Relaxed structures from a DFT study of interstitial N in HfO2 (P21/c)

They can include metastable forms and reference structures, such as a clean host or a free molecule. Learned potentials proposed many of the starting structures, and made any amorphous part.

A periodic cell (Hf48NO96, charge +3), relaxed in HSE06:
145
Lattice="-4.2463 10.3485 -5.2284 4.2463 10.3485 5.2284 11.134 -5.1742 -5.2284" pbc="T T T"
Hf 7.784 7.539 -8.936
O 6.173 6.446 -7.948
O 6.74 3.924 -7.714
O 6.693 9.089 -7.733
O 8.552 6.764 -7.066
O 3.382 6.907 -7.031
Hf 5.093 2.802 -6.75
Hf -0.016 7.965 -6.754
Hf 5.078 8.03 -6.77
O 8.537 1.898 -6.588
Hf 2.211 5.375 -6.339
Hf 7.16 5.497 -6.33
Hf 2.214 10.574 -6.327
Hf 7.352 10.555 -6.314
Hf 7.229 0.032 -6.214
O 9.08 -0.768 -6.094
O 8.864 3.836 -5.969
O 3.93 4.291 -6.045
O -1.232 9.426 -5.978
O 9.058 9.446 -6.005
O 3.936 9.515 -6.048
N 8.224 2.775 -5.768
O 10.933 1.352 -5.377
O 0.657 6.497 -5.355
O 10.897 -3.848 -5.338
O 5.771 1.34 -5.341
O 10.865 6.495 -5.317
O 5.731 6.557 -5.347
O 0.63 11.664 -5.334
O 5.795 11.682 -5.343
O 10.899 11.697 -5.347
O 6.196 3.91 -5.106
O 1.121 9.016 -5.138
O 6.251 9.034 -5.12
O 2.968 6.026 -4.452
O 8.103 6.021 -4.514
O -2.165 11.221 -4.445
O 2.957 11.226 -4.425
O 8.125 11.234 -4.439
O 8.02 0.753 -4.331
Hf -0.443 10.162 -4.174
Hf 9.782 15.322 -4.157
Hf 9.805 -0.217 -4.133
Hf 4.652 4.94 -4.111
Hf 9.808 10.123 -4.135
Hf 4.691 10.158 -4.145
Hf 9.841 5.039 -4.026
Hf 1.874 7.549 -3.788
Hf 11.997 12.796 -3.822
Hf 6.912 2.38 -3.695
Hf 12.03 2.364 -3.704
Hf 6.89 7.556 -3.705
Hf 12.046 7.569 -3.68
Hf 1.787 12.728 -3.697
Hf 6.917 12.719 -3.713
O 8.636 -1.746 -3.455
O 3.551 8.613 -3.45
O 3.475 3.466 -3.398
O 8.629 3.503 -3.398
O 8.61 8.627 -3.413
O -1.652 13.8 -3.392
O 3.491 13.826 -3.401
O 8.675 13.775 -3.424
O -1.612 8.628 -3.271
O 0.247 6.443 -2.771
O 5.325 1.261 -2.724
O 10.451 1.259 -2.749
O 5.323 6.42 -2.729
O 10.456 6.424 -2.693
O 0.208 11.604 -2.712
O 5.345 11.61 -2.728
O 10.684 11.598 -2.687
O 5.32 16.77 -2.726
O 0.83 9.144 -2.556
O 5.799 -1.257 -2.505
O 0.679 3.934 -2.513
O 5.803 3.901 -2.494
O 10.952 3.929 -2.508
O 10.888 9.047 -2.475
O 5.825 9.082 -2.501
O 0.666 14.268 -2.479
O 5.829 14.258 -2.516
O 7.646 6.836 -1.862
O 2.527 1.693 -1.829
O 7.637 1.743 -1.808
O 12.768 1.706 -1.842
O 2.486 6.916 -1.82
O 12.755 6.928 -1.779
O 7.682 12.026 -1.838
O 2.53 12.098 -1.804
O 2.507 17.224 -1.805
Hf -0.481 7.957 -1.666
Hf -0.885 2.809 -1.533
Hf 4.244 2.782 -1.527
Hf 9.362 2.803 -1.518
Hf 9.299 7.944 -1.514
Hf 4.241 7.971 -1.522
Hf -0.901 13.136 -1.524
Hf 4.258 13.163 -1.532
Hf 1.335 0.227 -1.105
Hf 1.389 5.343 -1.076
Hf 6.447 5.369 -1.079
Hf 11.595 5.388 -1.061
Hf 1.387 10.632 -1.07
Hf 6.457 10.558 -1.09
Hf 1.33 15.732 -1.082
O 3.065 4.279 -0.783
O 8.181 4.298 -0.794
O 13.313 4.31 -0.804
O 3.052 9.483 -0.804
O 8.172 9.46 -0.779
O 3.047 14.659 -0.784
O 4.877 6.495 -0.113
O 10.017 6.51 -0.102
O 4.886 11.678 -0.117
O 0.147 9.072 0.047
O 0.229 3.834 0.101
O 5.368 3.833 0.126
O 10.504 3.843 0.107
O 5.365 9.012 0.108
O 10.465 9.002 0.129
O 0.245 14.198 0.137
O 5.372 14.189 0.097
O 0.236 19.372 0.089
O 2.075 6.03 0.807
O 12.314 6.021 0.828
O 7.211 6.07 0.782
O 2.071 11.234 0.814
O 7.198 11.236 0.791
O 2.086 16.447 0.879
Hf 3.801 4.951 1.108
Hf 8.917 4.959 1.079
Hf 3.807 10.138 1.083
Hf 8.88 10.144 1.12
Hf 3.802 15.3 1.06
Hf 6.016 7.54 1.528
Hf 6.012 12.723 1.523
Hf 11.132 7.531 1.553
O 2.591 8.644 1.792
O 7.712 8.656 1.843
O 2.614 13.815 1.812
O 4.444 6.43 2.503
O 4.437 11.624 2.503
O 4.909 9.104 2.715
Hf 3.338 7.977 3.663

A periodic cell (Hf48NO96, charge +2, net moment 1 μB), relaxed in HSE06:
145
Lattice="-4.2463 10.3485 -5.2284 4.2463 10.3485 5.2284 11.134 -5.1742 -5.2284" pbc="T T T"
Hf 7.782 7.537 -8.935
O 6.183 6.441 -7.949
O 6.695 3.929 -7.726
O 6.691 9.088 -7.73
O 8.552 6.779 -7.066
O 3.381 6.903 -7.037
Hf -0.013 7.973 -6.754
Hf 5.085 8.014 -6.767
O 8.519 1.91 -6.734
Hf 5.09 2.806 -6.746
Hf 2.204 5.383 -6.331
Hf 7.193 5.468 -6.328
Hf 2.221 10.584 -6.341
Hf 7.346 10.555 -6.313
Hf 7.256 0.076 -6.242
O 9.082 -0.792 -6.091
O 8.836 3.945 -6.002
O 3.907 4.291 -6.039
O -1.216 9.448 -6.001
O 9.054 9.448 -6.011
O 3.936 9.506 -6.048
N 8.198 2.777 -5.761
O 5.763 1.337 -5.351
O 10.935 1.337 -5.359
O 10.895 -3.852 -5.338
O 0.639 6.502 -5.343
O 5.738 6.549 -5.346
O 10.87 6.485 -5.336
O 0.64 11.67 -5.347
O 5.787 11.681 -5.342
O 10.9 11.693 -5.338
O 6.162 3.92 -5.096
O 1.125 9.019 -5.134
O 6.248 9.032 -5.116
O 2.955 6.046 -4.451
O 8.104 6.041 -4.503
O -2.162 11.227 -4.447
O 2.962 11.236 -4.437
O 8.112 11.23 -4.437
O 8.01 0.722 -4.339
Hf -0.443 10.152 -4.17
Hf 9.783 15.314 -4.151
Hf 9.801 -0.22 -4.137
Hf 4.644 4.95 -4.11
Hf 9.828 5.01 -4.061
Hf 9.806 10.129 -4.133
Hf 4.684 10.152 -4.145
Hf 1.839 7.553 -3.76
Hf 12.005 12.788 -3.761
Hf 6.943 2.387 -3.743
Hf 12.033 2.361 -3.697
Hf 6.895 7.552 -3.706
Hf 12.039 7.557 -3.687
Hf 1.785 12.726 -3.702
Hf 6.908 12.717 -3.708
O 8.644 -1.759 -3.454
O 3.467 3.473 -3.397
O 8.62 3.528 -3.373
O 3.526 8.627 -3.437
O 8.61 8.633 -3.41
O -1.649 13.802 -3.394
O 3.485 13.829 -3.394
O 8.645 13.785 -3.42
O -1.603 8.635 -3.328
O 5.333 1.269 -2.74
O 10.45 1.258 -2.745
O 0.225 6.447 -2.743
O 5.323 6.429 -2.728
O 10.452 6.417 -2.71
O 0.212 11.605 -2.724
O 5.334 11.608 -2.726
O 10.602 11.592 -2.7
O 5.319 16.776 -2.725
O 5.804 -1.253 -2.51
O 0.676 3.932 -2.509
O 5.802 3.909 -2.494
O 10.952 3.922 -2.508
O 0.783 9.127 -2.533
O 5.817 9.085 -2.5
O 10.904 9.053 -2.482
O 0.669 14.27 -2.479
O 5.816 14.262 -2.51
O 7.648 6.843 -1.853
O 2.524 1.697 -1.83
O 7.647 1.737 -1.829
O 12.77 1.703 -1.833
O 2.501 6.897 -1.822
O 12.756 6.913 -1.788
O 7.665 12.034 -1.831
O 2.528 12.085 -1.808
O 2.508 17.23 -1.795
Hf -0.579 7.953 -1.613
Hf -0.888 2.803 -1.531
Hf 4.25 2.785 -1.535
Hf 9.359 2.806 -1.516
Hf 4.24 7.97 -1.524
Hf 9.314 7.952 -1.519
Hf -0.901 13.139 -1.526
Hf 4.249 13.163 -1.526
Hf 1.337 0.225 -1.099
Hf 1.382 5.349 -1.074
Hf 6.45 5.371 -1.082
Hf 11.592 5.385 -1.068
Hf 1.377 10.614 -1.08
Hf 6.456 10.558 -1.088
Hf 1.328 15.736 -1.073
O 3.064 4.277 -0.782
O 8.173 4.292 -0.779
O 13.312 4.303 -0.801
O 3.05 9.475 -0.8
O 8.17 9.459 -0.783
O 3.042 14.659 -0.777
O 4.881 6.496 -0.111
O 10.016 6.509 -0.107
O 4.884 11.677 -0.115
O 0.233 3.828 0.104
O 5.37 3.836 0.126
O 10.499 3.844 0.11
O 5.363 9.012 0.114
O 10.477 9.01 0.113
O 0.167 9.05 0.061
O 0.239 14.189 0.132
O 5.363 14.191 0.104
O 0.243 19.364 0.109
O 2.083 6.034 0.808
O 12.314 6.023 0.82
O 7.209 6.068 0.79
O 2.068 11.224 0.809
O 7.199 11.234 0.792
O 2.067 16.423 0.896
Hf 3.803 4.95 1.106
Hf 8.915 4.96 1.085
Hf 3.802 10.133 1.087
Hf 8.896 10.148 1.109
Hf 3.795 15.302 1.076
Hf 6.02 7.542 1.533
Hf 11.137 7.535 1.543
Hf 6.012 12.721 1.524
O 2.597 8.639 1.802
O 7.72 8.653 1.836
O 2.615 13.801 1.809
O 4.447 6.43 2.507
O 4.438 11.617 2.503
O 4.911 9.1 2.724
Hf 3.346 7.973 3.68

A periodic cell (Hf48NO96, charge +1), relaxed in HSE06:
145
Lattice="-4.2463 10.3485 -5.2284 4.2463 10.3485 5.2284 11.134 -5.1742 -5.2284" pbc="T T T"
Hf 7.787 7.534 -8.937
O 6.182 6.45 -7.96
O 6.659 3.944 -7.747
O 6.689 9.098 -7.733
O 8.542 6.807 -7.067
O 3.382 6.902 -7.041
O 8.415 1.948 -6.827
Hf 5.096 2.806 -6.759
Hf -0.008 7.981 -6.75
Hf 5.087 8.01 -6.769
Hf 2.227 10.598 -6.351
Hf 7.277 0.123 -6.27
Hf 2.205 5.39 -6.318
Hf 7.201 5.46 -6.336
Hf 7.342 10.56 -6.315
O 9.092 -0.791 -6.097
O 8.838 4.116 -6.052
O 3.911 4.295 -6.037
O -1.206 9.457 -6.009
O 3.935 9.503 -6.048
O 9.049 9.452 -6.018
N 8.601 2.769 -5.611
O 5.775 1.345 -5.367
O 0.648 11.671 -5.356
O 10.894 -3.859 -5.344
O 10.981 1.274 -5.347
O 0.631 6.505 -5.334
O 5.727 6.544 -5.344
O 10.875 6.485 -5.349
O 5.782 11.685 -5.342
O 10.896 11.69 -5.345
O 6.191 3.9 -5.123
O 1.127 9.021 -5.123
O 6.244 9.031 -5.117
O 8.098 6.077 -4.5
O 8.013 0.712 -4.353
O 2.95 6.052 -4.439
O -2.162 11.222 -4.443
O 2.971 11.248 -4.45
O 8.1 11.229 -4.437
Hf 9.781 15.314 -4.155
Hf 9.81 -0.22 -4.145
Hf 4.653 4.952 -4.122
Hf 9.821 5.015 -4.088
Hf -0.446 10.128 -4.148
Hf 4.677 10.146 -4.145
Hf 9.804 10.133 -4.139
Hf 7 2.407 -3.782
Hf 12.035 2.356 -3.703
Hf 1.802 7.554 -3.725
Hf 6.896 7.553 -3.706
Hf 12.04 7.554 -3.695
Hf 1.781 12.72 -3.702
Hf 6.9 12.717 -3.705
Hf 12.006 12.79 -3.734
O 8.644 -1.759 -3.456
O 3.47 3.476 -3.405
O -1.61 8.617 -3.372
O 3.504 8.641 -3.424
O 8.608 8.646 -3.404
O -1.643 13.804 -3.401
O 3.479 13.83 -3.383
O 8.622 13.794 -3.427
O 8.593 3.609 -3.316
O 5.352 1.279 -2.757
O 10.444 1.268 -2.75
O 0.212 6.43 -2.724
O 5.327 6.435 -2.732
O 10.454 6.426 -2.722
O 0.209 11.604 -2.733
O 5.326 11.607 -2.726
O 10.538 11.59 -2.726
O 5.322 16.783 -2.72
O 5.81 -1.246 -2.509
O 0.682 3.919 -2.507
O 5.806 3.922 -2.508
O 10.952 3.925 -2.501
O 0.73 9.106 -2.499
O 5.811 9.09 -2.498
O 10.917 9.065 -2.489
O 0.673 14.27 -2.481
O 5.807 14.265 -2.5
O 2.532 1.696 -1.833
O 7.666 1.736 -1.849
O 12.77 1.703 -1.829
O 2.52 6.88 -1.823
O 7.653 6.852 -1.845
O 12.756 6.912 -1.792
O 7.654 12.042 -1.829
O 2.522 12.063 -1.809
O 2.514 17.236 -1.791
Hf -0.886 2.8 -1.53
Hf 4.265 2.784 -1.547
Hf 9.365 2.823 -1.509
Hf -0.717 7.905 -1.535
Hf 4.241 7.97 -1.526
Hf 9.328 7.966 -1.522
Hf -0.903 13.142 -1.531
Hf 4.236 13.16 -1.521
Hf 1.344 0.223 -1.097
Hf 1.39 5.346 -1.082
Hf 6.457 5.374 -1.085
Hf 11.589 5.389 -1.075
Hf 1.352 10.58 -1.089
Hf 6.456 10.561 -1.087
Hf 1.328 15.741 -1.07
O 3.078 4.268 -0.781
O 8.166 4.286 -0.751
O 13.308 4.302 -0.805
O 3.046 9.465 -0.794
O 8.172 9.465 -0.786
O 3.04 14.658 -0.775
O 4.893 6.497 -0.114
O 10.013 6.513 -0.109
O 4.884 11.676 -0.112
O 0.239 3.811 0.103
O 5.384 3.835 0.121
O 10.495 3.85 0.117
O 0.172 9.023 0.098
O 5.365 9.014 0.116
O 10.485 9.02 0.104
O 0.235 14.184 0.125
O 5.359 14.192 0.11
O 0.241 19.363 0.108
O 2.111 6.04 0.807
O 12.312 6.031 0.813
O 7.212 6.072 0.797
O 2.061 11.213 0.809
O 7.207 11.237 0.789
O 2.048 16.401 0.896
Hf 3.813 4.949 1.1
Hf 8.913 4.962 1.098
Hf 3.796 10.131 1.087
Hf 8.915 10.158 1.102
Hf 3.791 15.307 1.089
Hf 6.027 7.549 1.535
Hf 11.139 7.543 1.535
Hf 6.015 12.721 1.524
O 2.604 8.635 1.807
O 7.731 8.659 1.834
O 2.621 13.79 1.805
O 4.457 6.432 2.506
O 4.442 11.613 2.502
O 4.917 9.099 2.726
Hf 3.35 7.973 3.685

A periodic cell (Hf48NO96, charge +3), relaxed in DD-r2SCAN (22% exact exchange):
145
Lattice="-4.2408 10.328 -5.2028 4.2408 10.328 5.2028 11.0645 -5.164 -5.2028" pbc="T T T"
Hf 7.715 7.527 -8.893
O 6.111 6.431 -7.903
O 6.69 3.917 -7.677
O 6.642 9.071 -7.699
O 8.48 6.761 -7.019
O 3.326 6.918 -6.975
Hf 5.047 2.793 -6.716
Hf -0.036 7.946 -6.721
Hf 5.033 8.011 -6.734
O 8.465 1.902 -6.562
Hf 2.179 5.362 -6.308
Hf 7.103 5.481 -6.295
Hf 2.182 10.549 -6.296
Hf 7.293 10.53 -6.283
Hf 7.177 0.034 -6.19
O 9.029 -0.745 -6.083
O 3.91 4.309 -6.037
O -1.232 9.427 -5.967
O 9.006 9.444 -5.992
O 3.913 9.518 -6.035
O 8.798 3.836 -5.941
N 8.167 2.773 -5.735
O 10.818 -3.837 -5.305
O 5.723 1.339 -5.31
O 10.851 1.352 -5.344
O 0.629 6.487 -5.324
O 5.678 6.543 -5.313
O 10.786 6.482 -5.289
O 0.605 11.644 -5.304
O 5.742 11.66 -5.309
O 10.821 11.673 -5.314
O 6.153 3.898 -5.082
O 1.104 8.996 -5.117
O 6.208 9.012 -5.099
O 8.037 5.996 -4.477
O 2.919 5.989 -4.408
O -2.183 11.181 -4.408
O 2.912 11.182 -4.383
O 8.055 11.19 -4.397
O 7.961 0.745 -4.301
Hf -0.455 10.145 -4.152
Hf 9.745 -0.211 -4.113
Hf 4.616 4.934 -4.089
Hf 4.654 10.141 -4.123
Hf 9.747 10.106 -4.112
Hf 9.721 15.294 -4.134
Hf 9.777 5.028 -4.006
Hf 1.85 7.536 -3.771
Hf 11.925 12.772 -3.799
Hf 6.862 2.378 -3.673
Hf 11.956 2.363 -3.684
Hf 6.842 7.544 -3.685
Hf 11.971 7.555 -3.663
Hf 1.763 12.706 -3.679
Hf 6.868 12.697 -3.694
O 8.594 -1.759 -3.455
O 3.537 8.573 -3.452
O 3.463 3.436 -3.402
O 8.585 3.481 -3.388
O 8.569 8.59 -3.412
O 8.637 13.724 -3.426
O -1.643 13.754 -3.393
O 3.476 13.777 -3.402
O -1.61 8.604 -3.264
O 0.231 6.426 -2.753
O 5.283 1.257 -2.706
O 10.384 1.255 -2.728
O 5.28 6.405 -2.709
O 10.389 6.41 -2.674
O 0.191 11.578 -2.695
O 5.302 11.585 -2.708
O 10.609 11.577 -2.667
O 5.279 16.735 -2.707
O 5.768 -1.251 -2.498
O 0.672 3.926 -2.505
O 5.77 3.896 -2.485
O 10.896 3.923 -2.498
O 10.833 9.034 -2.469
O 0.817 9.126 -2.547
O 5.791 9.067 -2.492
O 0.66 14.241 -2.472
O 5.797 14.232 -2.508
O 2.491 1.712 -1.8
O 12.683 1.722 -1.813
O 7.579 1.756 -1.78
O 7.586 6.844 -1.832
O 2.448 6.927 -1.79
O 12.67 6.935 -1.75
O 7.619 12.026 -1.807
O 2.493 12.096 -1.775
O 2.472 17.211 -1.777
Hf -0.487 7.939 -1.655
Hf -0.888 2.801 -1.524
Hf 4.216 2.775 -1.518
Hf 9.311 2.794 -1.506
Hf 9.251 7.927 -1.505
Hf 4.214 7.952 -1.513
Hf -0.901 13.107 -1.516
Hf 4.231 13.134 -1.523
Hf 1.32 0.224 -1.099
Hf 1.372 5.331 -1.072
Hf 6.409 5.355 -1.072
Hf 11.531 5.375 -1.055
Hf 6.417 10.533 -1.083
Hf 1.372 10.607 -1.066
Hf 1.317 15.698 -1.077
O 3.06 4.296 -0.8
O 8.15 4.309 -0.805
O 13.257 4.322 -0.817
O 3.048 9.486 -0.819
O 8.144 9.464 -0.794
O 3.041 14.649 -0.796
O 4.843 6.485 -0.106
O 9.959 6.499 -0.096
O 4.852 11.657 -0.11
O 0.151 9.053 0.044
O 0.231 3.826 0.096
O 5.344 3.824 0.122
O 10.457 3.833 0.103
O 5.342 8.992 0.104
O 10.419 8.981 0.124
O 0.248 14.166 0.131
O 5.35 14.159 0.092
O 0.239 19.331 0.086
O 2.048 5.999 0.821
O 7.16 6.036 0.799
O 12.239 5.987 0.846
O 2.043 11.188 0.829
O 7.147 11.192 0.807
O 2.064 16.398 0.893
Hf 3.783 4.946 1.103
Hf 8.875 4.953 1.076
Hf 3.79 10.121 1.08
Hf 8.84 10.126 1.114
Hf 3.786 15.272 1.056
Hf 5.986 7.529 1.522
Hf 11.08 7.52 1.545
Hf 5.983 12.701 1.515
O 2.596 8.606 1.767
O 7.694 8.616 1.814
O 2.617 13.766 1.785
O 4.42 6.414 2.497
O 4.412 11.598 2.497
O 4.896 9.087 2.699
Hf 3.332 7.958 3.648

A periodic cell (Hf48NO96, charge +2, net moment 1 μB), relaxed in DD-r2SCAN (22% exact exchange):
145
Lattice="-4.2408 10.328 -5.2028 4.2408 10.328 5.2028 11.0645 -5.164 -5.2028" pbc="T T T"
Hf 7.715 7.525 -8.892
O 6.122 6.425 -7.905
O 6.647 3.921 -7.689
O 6.642 9.071 -7.697
O 8.481 6.776 -7.019
O 3.328 6.913 -6.984
O 8.456 1.908 -6.713
Hf 5.046 2.797 -6.713
Hf -0.032 7.953 -6.723
Hf 5.041 7.995 -6.733
Hf 2.173 5.37 -6.301
Hf 7.137 5.453 -6.294
Hf 7.29 10.531 -6.283
Hf 2.189 10.558 -6.31
Hf 7.206 0.078 -6.219
O 9.032 -0.772 -6.079
O 8.779 3.942 -5.978
O 3.887 4.308 -6.031
O -1.214 9.449 -5.991
O 9.004 9.447 -5.998
O 3.914 9.508 -6.036
N 8.144 2.772 -5.735
O 10.818 -3.841 -5.306
O 5.717 1.337 -5.32
O 10.856 1.338 -5.328
O 0.613 6.492 -5.314
O 5.687 6.536 -5.313
O 10.793 6.472 -5.308
O 0.616 11.65 -5.317
O 5.736 11.659 -5.31
O 10.824 11.67 -5.307
O 6.121 3.909 -5.072
O 1.11 8.999 -5.115
O 6.208 9.01 -5.096
O 8.04 6.016 -4.467
O 2.909 6.01 -4.409
O -2.178 11.187 -4.411
O 2.92 11.192 -4.396
O 8.044 11.187 -4.397
O 7.953 0.717 -4.31
Hf -0.453 10.136 -4.15
Hf 9.742 -0.214 -4.118
Hf 4.61 4.945 -4.09
Hf 4.649 10.134 -4.124
Hf 9.747 10.112 -4.113
Hf 9.724 15.286 -4.129
Hf 9.767 5 -4.041
Hf 6.892 2.386 -3.719
Hf 11.961 2.36 -3.679
Hf 1.817 7.541 -3.745
Hf 6.848 7.54 -3.687
Hf 11.966 7.544 -3.67
Hf 1.763 12.704 -3.684
Hf 6.861 12.696 -3.69
Hf 11.935 12.763 -3.741
O 8.603 -1.771 -3.454
O 3.455 3.444 -3.401
O 8.577 3.506 -3.365
O 3.514 8.588 -3.439
O 8.571 8.597 -3.41
O 8.609 13.736 -3.423
O -1.639 13.757 -3.395
O 3.472 13.78 -3.395
O -1.597 8.608 -3.326
O 5.292 1.264 -2.723
O 10.384 1.254 -2.726
O 0.212 6.43 -2.727
O 5.282 6.413 -2.709
O 10.387 6.403 -2.692
O 0.196 11.579 -2.708
O 5.292 11.583 -2.708
O 10.53 11.571 -2.682
O 5.28 16.742 -2.708
O 5.774 -1.248 -2.504
O 0.671 3.925 -2.501
O 5.772 3.903 -2.486
O 10.897 3.916 -2.5
O 10.85 9.039 -2.476
O 0.775 9.11 -2.526
O 5.786 9.069 -2.492
O 0.664 14.243 -2.473
O 5.785 14.236 -2.503
O 2.491 1.715 -1.803
O 7.59 1.75 -1.802
O 12.688 1.719 -1.806
O 7.59 6.849 -1.825
O 2.466 6.907 -1.794
O 12.673 6.92 -1.761
O 7.605 12.033 -1.803
O 2.493 12.083 -1.78
O 2.475 17.216 -1.77
Hf -0.581 7.935 -1.605
Hf -0.889 2.795 -1.523
Hf 4.224 2.777 -1.527
Hf 9.31 2.798 -1.506
Hf 9.268 7.935 -1.512
Hf 4.215 7.951 -1.515
Hf -0.9 13.109 -1.519
Hf 4.224 13.134 -1.518
Hf 1.324 0.221 -1.095
Hf 1.368 5.336 -1.071
Hf 6.413 5.357 -1.076
Hf 11.53 5.372 -1.063
Hf 6.418 10.534 -1.083
Hf 1.365 10.589 -1.076
Hf 1.316 15.701 -1.069
O 3.061 4.293 -0.799
O 8.144 4.302 -0.791
O 13.258 4.315 -0.815
O 3.048 9.478 -0.815
O 8.142 9.462 -0.799
O 3.038 14.649 -0.791
O 4.849 6.486 -0.105
O 9.96 6.498 -0.102
O 4.852 11.656 -0.109
O 0.237 3.821 0.098
O 5.348 3.826 0.121
O 10.454 3.834 0.105
O 0.174 9.031 0.057
O 5.343 8.992 0.109
O 10.432 8.99 0.107
O 0.244 14.157 0.126
O 5.343 14.161 0.098
O 0.247 19.324 0.103
O 2.058 6.002 0.821
O 7.16 6.035 0.805
O 12.241 5.991 0.835
O 2.043 11.18 0.823
O 7.151 11.191 0.806
O 2.047 16.373 0.907
Hf 3.787 4.945 1.1
Hf 8.876 4.954 1.081
Hf 3.787 10.116 1.082
Hf 8.858 10.13 1.102
Hf 3.78 15.274 1.072
Hf 5.991 7.531 1.525
Hf 11.086 7.525 1.533
Hf 5.985 12.699 1.516
O 2.604 8.602 1.776
O 7.702 8.614 1.807
O 2.62 13.753 1.782
O 4.425 6.414 2.5
O 4.416 11.591 2.496
O 4.901 9.083 2.706
Hf 3.341 7.954 3.664

A periodic cell (Hf48NO96, charge +1), relaxed in DD-r2SCAN (22% exact exchange):
145
Lattice="-4.2408 10.328 -5.2028 4.2408 10.328 5.2028 11.0645 -5.164 -5.2028" pbc="T T T"
Hf 7.72 7.521 -8.897
O 6.122 6.434 -7.918
O 6.612 3.935 -7.713
O 6.641 9.08 -7.703
O 8.471 6.804 -7.022
O 3.331 6.909 -6.991
O 8.351 1.944 -6.8
Hf 5.054 2.796 -6.727
Hf -0.026 7.961 -6.72
Hf 5.044 7.99 -6.738
Hf 2.174 5.376 -6.291
Hf 7.145 5.444 -6.304
Hf 7.285 10.535 -6.286
Hf 2.196 10.57 -6.321
Hf 7.226 0.123 -6.247
O 9.042 -0.772 -6.086
O 8.783 4.112 -6.028
O 3.889 4.308 -6.03
O 9 9.449 -6.008
O -1.204 9.457 -6
O 3.912 9.502 -6.036
N 8.539 2.763 -5.584
O 10.819 -3.849 -5.314
O 5.728 1.343 -5.338
O 10.906 1.274 -5.32
O 0.606 6.494 -5.306
O 5.676 6.531 -5.314
O 10.8 6.472 -5.322
O 0.623 11.649 -5.327
O 5.732 11.661 -5.312
O 10.821 11.667 -5.316
O 6.148 3.889 -5.101
O 1.114 9 -5.106
O 6.205 9.008 -5.099
O 8.035 6.05 -4.466
O 2.907 6.019 -4.402
O -2.177 11.181 -4.409
O 2.929 11.204 -4.411
O 8.033 11.186 -4.4
O 7.956 0.706 -4.325
Hf 9.751 -0.216 -4.128
Hf 4.619 4.945 -4.103
Hf 9.761 5.005 -4.069
Hf -0.454 10.112 -4.131
Hf 4.643 10.128 -4.126
Hf 9.744 10.115 -4.12
Hf 9.723 15.285 -4.135
Hf 6.949 2.405 -3.761
Hf 11.964 2.354 -3.687
Hf 1.781 7.541 -3.711
Hf 6.85 7.54 -3.689
Hf 11.968 7.541 -3.68
Hf 1.76 12.697 -3.686
Hf 6.854 12.694 -3.689
Hf 11.935 12.764 -3.718
O 8.605 -1.771 -3.458
O 3.457 3.448 -3.409
O -1.603 8.586 -3.371
O 3.491 8.602 -3.426
O 8.569 8.609 -3.405
O 8.586 13.745 -3.43
O -1.632 13.757 -3.403
O 3.466 13.781 -3.384
O 8.547 3.591 -3.305
O 5.312 1.273 -2.742
O 10.378 1.264 -2.734
O 0.2 6.412 -2.71
O 5.287 6.418 -2.715
O 10.389 6.411 -2.705
O 0.194 11.577 -2.718
O 5.286 11.581 -2.709
O 10.468 11.566 -2.71
O 5.283 16.748 -2.705
O 5.78 -1.243 -2.505
O 0.677 3.911 -2.501
O 5.777 3.913 -2.502
O 10.898 3.918 -2.495
O 0.723 9.088 -2.495
O 5.781 9.073 -2.493
O 10.863 9.05 -2.485
O 0.669 14.241 -2.477
O 5.778 14.237 -2.494
O 2.5 1.712 -1.809
O 7.611 1.746 -1.824
O 12.688 1.718 -1.804
O 2.488 6.887 -1.798
O 7.597 6.855 -1.82
O 12.674 6.918 -1.767
O 7.597 12.038 -1.803
O 2.489 12.058 -1.783
O 2.483 17.22 -1.768
Hf -0.886 2.791 -1.524
Hf 4.24 2.775 -1.541
Hf 9.316 2.813 -1.502
Hf -0.716 7.886 -1.532
Hf 4.216 7.95 -1.519
Hf 9.281 7.947 -1.516
Hf -0.901 13.111 -1.526
Hf 4.212 13.129 -1.514
Hf 1.331 0.218 -1.094
Hf 1.378 5.332 -1.08
Hf 6.421 5.359 -1.081
Hf 11.528 5.374 -1.072
Hf 6.42 10.536 -1.083
Hf 1.341 10.554 -1.085
Hf 1.317 15.705 -1.068
O 3.075 4.28 -0.799
O 8.135 4.294 -0.761
O 13.254 4.313 -0.821
O 3.043 9.465 -0.809
O 8.143 9.465 -0.802
O 3.035 14.646 -0.79
O 4.862 6.486 -0.11
O 9.957 6.5 -0.106
O 4.853 11.654 -0.108
O 0.244 3.803 0.095
O 5.363 3.824 0.114
O 10.451 3.839 0.111
O 0.176 9.002 0.091
O 5.345 8.993 0.109
O 10.441 8.999 0.096
O 0.24 14.153 0.117
O 5.34 14.161 0.102
O 0.245 19.323 0.1
O 2.088 6.007 0.819
O 7.164 6.038 0.811
O 12.24 5.998 0.825
O 2.037 11.168 0.822
O 7.16 11.194 0.801
O 2.029 16.35 0.905
Hf 3.799 4.942 1.093
Hf 8.875 4.954 1.093
Hf 3.782 10.113 1.081
Hf 8.877 10.139 1.093
Hf 3.777 15.278 1.082
Hf 5.999 7.536 1.525
Hf 11.088 7.531 1.524
Hf 5.988 12.698 1.514
O 2.61 8.597 1.779
O 7.712 8.621 1.804
O 2.627 13.742 1.777
O 4.436 6.415 2.497
O 4.42 11.586 2.493
O 4.907 9.082 2.706
Hf 3.345 7.953 3.666
